Relaxed point defects in Au3I2Cl (Cmme)

Each is one defect in a periodic cell, named by the atoms that it adds and removes. Nearby atoms may have rearranged, and its site needn't be the most stable one. Unless it was free, the lattice is the bulk crystal's, which may come from another functional.

One interstitial H atom (Au36Cl12HI24, charge +1), relaxed in r2SCAN+rVV10:
73
Lattice="9.187 -2.9373 0 0 11.7493 0 0 5.8746 19.7173" pbc="T T T"
I 6.079 -1.472 1.391
I 3.019 1.458 1.391
I 9.14 1.463 1.394
I 6.069 4.402 1.405
I 3.012 7.348 1.393
I 9.141 7.334 1.39
Au 6.097 -0.014 3.581
Au 9.16 0.002 3.58
Au 3.036 2.92 3.579
Au 6.095 2.936 3.59
Au 9.157 2.923 3.579
Au 3.032 5.878 3.575
Au 6.095 5.864 3.59
Au 9.156 5.875 3.58
Au 3.038 8.8 3.586
Au 6.095 8.814 3.578
Au 9.157 8.795 3.577
Au 3.035 11.749 3.584
I 3.058 4.402 5.74
I 9.173 4.399 5.745
I 9.182 10.272 5.745
I 6.125 1.454 5.755
I 6.116 7.347 5.753
I 3.058 10.273 5.754
Cl 3.06 1.466 8.08
Cl 0.041 4.395 8.071
Cl 6.128 4.396 8.095
Cl 3.064 7.331 8.099
Cl 9.18 7.335 8.089
Cl 6.139 10.275 8.102
Au 4.608 1.464 9.822
Au 7.696 1.463 9.818
Au 1.556 4.404 9.843
Au 7.665 4.404 9.844
Au 7.655 7.339 9.85
Au 1.53 10.274 9.835
Au 4.601 10.276 9.849
Au 7.687 10.274 9.841
Au 1.531 13.214 9.834
Au 4.601 4.402 9.853
Au 1.534 7.339 9.855
Au 4.597 7.34 9.853
Cl 3.07 4.402 11.625
Cl 0.001 7.349 11.614
Cl 6.128 7.355 11.615
Cl 3.053 10.281 11.605
Cl 0.023 13.21 11.63
Cl 6.155 13.215 11.573
H 1.685 13.331 13.376
I 0.009 4.387 13.949
I 6.114 4.398 13.939
I 6.08 10.307 13.935
I 3.235 13.21 13.925
I 3.048 7.348 13.984
I 9.18 7.365 13.965
Au 6.086 2.942 16.124
Au 9.155 2.939 16.126
Au 3.024 5.848 16.134
Au 6.069 5.885 16.107
Au 9.127 5.877 16.136
Au 3 8.843 16.135
Au 6.049 8.828 16.11
Au 9.096 8.829 16.136
Au 9.13 11.749 16.13
Au 6.055 11.771 16.111
Au 2.921 11.795 16.202
Au 2.991 14.649 16.194
I 9.117 4.4 18.306
I 6.054 7.354 18.279
I 2.971 10.275 18.332
I 9.094 10.296 18.314
I 6.029 13.22 18.303
I 2.982 16.162 18.332

One interstitial H atom (Au36Cl12HI24, charge -1), loosely relaxed in r2SCAN+rVV10:
73
Lattice="9.187 -2.9373 0 0 11.7493 0 0 5.8746 19.7173" pbc="T T T"
I 6.177 -1.527 1.326
I 3.168 1.487 1.348
I 6.15 4.505 1.316
I 3.091 7.37 1.285
I 0.08 4.449 1.413
I 0.059 10.274 1.368
Au 3.207 0.029 3.53
Au 6.288 -0.025 3.465
Au 3.234 2.941 3.542
Au 6.281 3.011 3.468
Au 3.147 5.939 3.503
Au 6.202 5.912 3.549
Au 3.127 8.805 3.496
Au 0.097 11.745 3.542
Au 0.187 2.939 3.556
Au 0.146 5.927 3.593
Au 0.07 8.831 3.572
Au 6.208 8.815 3.552
I 6.546 1.485 5.559
I 3.223 4.472 5.658
I 6.242 7.364 5.745
I 3.221 10.266 5.655
I 0.201 13.196 5.713
I 0.14 7.409 5.784
Cl 3.737 1.525 7.251
Cl 3.099 7.339 8.03
Cl 5.993 10.407 7.997
Cl 6.137 4.338 8.071
Cl 9.174 7.563 8.146
Cl 0.133 4.186 8.173
Au 3.179 13.189 9.436
Au 7.669 1.469 9.807
Au 4.616 4.307 9.839
Au 7.705 4.409 9.795
Au 1.551 7.324 9.772
Au 4.601 7.318 9.814
Au 4.42 10.346 9.753
Au 1.645 4.251 9.933
Au 7.627 7.392 9.883
Au 7.293 10.337 9.936
Au 1.504 10.391 9.908
H 3.065 13.13 11.083
Au 1.305 13.177 11.228
Cl 6.03 1.653 11.379
Cl 6.07 7.271 11.627
Cl 0.052 7.37 11.559
Cl 3.18 4.497 11.684
Cl 3.053 10.09 11.652
Cl 8.325 10.278 12.009
I 9.068 1.466 13.969
I 6.086 4.381 13.985
I 2.974 7.295 14.015
I 9.107 7.34 13.971
I 5.775 10.304 14.129
I 2.977 13.262 14.068
Au 9.179 2.934 16.143
Au 9.158 5.862 16.142
Au 9.095 8.823 16.132
Au 9.118 11.745 16.134
Au 6.112 2.945 16.181
Au 3.049 5.85 16.2
Au 6.108 5.863 16.157
Au 2.989 8.792 16.18
Au 6.046 8.779 16.227
Au 2.962 11.766 16.23
Au 6.046 11.78 16.257
Au 3.036 14.698 16.256
I 0.023 7.335 18.331
I 9.157 10.283 18.321
I 6.169 7.283 18.379
I 3.04 10.251 18.367
I 6.157 13.278 18.396
I 3.056 16.185 18.417

One interstitial H atom (Au36Cl12HI24, atomic moments summing to 0.8 μB), loosely relaxed in r2SCAN+rVV10:
73
Lattice="9.187 -2.9373 0 0 11.7493 0 0 5.8746 19.7173" pbc="T T T"
I 6.078 -1.476 1.408
I 9.173 1.401 1.42
I 3.07 1.488 1.379
I 6.139 4.392 1.417
I 3.031 7.317 1.4
I 9.165 7.412 1.428
Au 6.1 -0.031 3.605
Au 9.166 -0.022 3.645
Au 3.043 2.919 3.586
Au 6.115 2.922 3.602
Au 9.175 2.888 3.583
Au 3.046 5.863 3.593
Au 6.098 5.856 3.597
Au 9.147 5.902 3.574
Au 3.017 8.795 3.57
Au 6.085 8.817 3.598
Au 3.01 11.767 3.554
Au 9.143 8.828 3.655
I 9.15 4.396 5.712
I 2.932 10.301 5.715
I 6.1 1.436 5.769
I 3.074 4.379 5.761
I 6.04 7.342 5.761
I 9.146 10.287 5.858
Cl 0.049 4.588 7.927
Cl 9.076 7.162 7.935
Cl 6.159 4.412 8.117
Cl 2.99 7.292 8.097
Cl 5.606 10.189 8.05
Cl 3.353 1.572 8.211
Au 7.779 10.255 9.094
Au 1.151 13.24 9.221
Au 7.805 1.296 9.744
Au 1.531 4.339 9.733
Au 7.593 7.452 9.731
Au 1.318 10.394 9.768
Au 4.615 4.377 9.87
Au 7.651 4.394 9.897
Au 1.5 7.353 9.882
Au 4.537 7.35 9.851
Au 4.249 10.3 9.895
Au 4.832 13.171 9.964
Cl 3.003 4.263 11.548
Cl 6.13 7.519 11.547
Cl 9.175 4.418 11.649
Cl 2.737 10.468 11.647
Cl 6.428 12.962 11.638
Cl 0.163 13.257 12.062
H 1.194 13.247 12.861
I 6.156 4.429 13.96
I 3.09 7.354 13.957
I 6.116 10.256 14.035
I 3.286 13.229 14.026
I 0.061 4.469 14.067
I 9.171 7.325 14.057
Au 3.056 8.816 16.149
Au 6.171 2.962 16.161
Au 0.028 5.919 16.237
Au 3.08 5.891 16.15
Au 6.123 5.878 16.162
Au 9.182 5.872 16.231
Au 6.111 8.799 16.205
Au 0.005 11.771 16.197
Au 3.075 11.757 16.196
Au 6.173 11.756 16.19
Au 0.043 14.685 16.188
Au 3.097 14.702 16.197
I 3.038 10.265 18.348
I 6.123 13.246 18.347
I 9.17 4.426 18.428
I 6.119 7.317 18.367
I 9.185 10.294 18.378
I 3.031 16.192 18.351
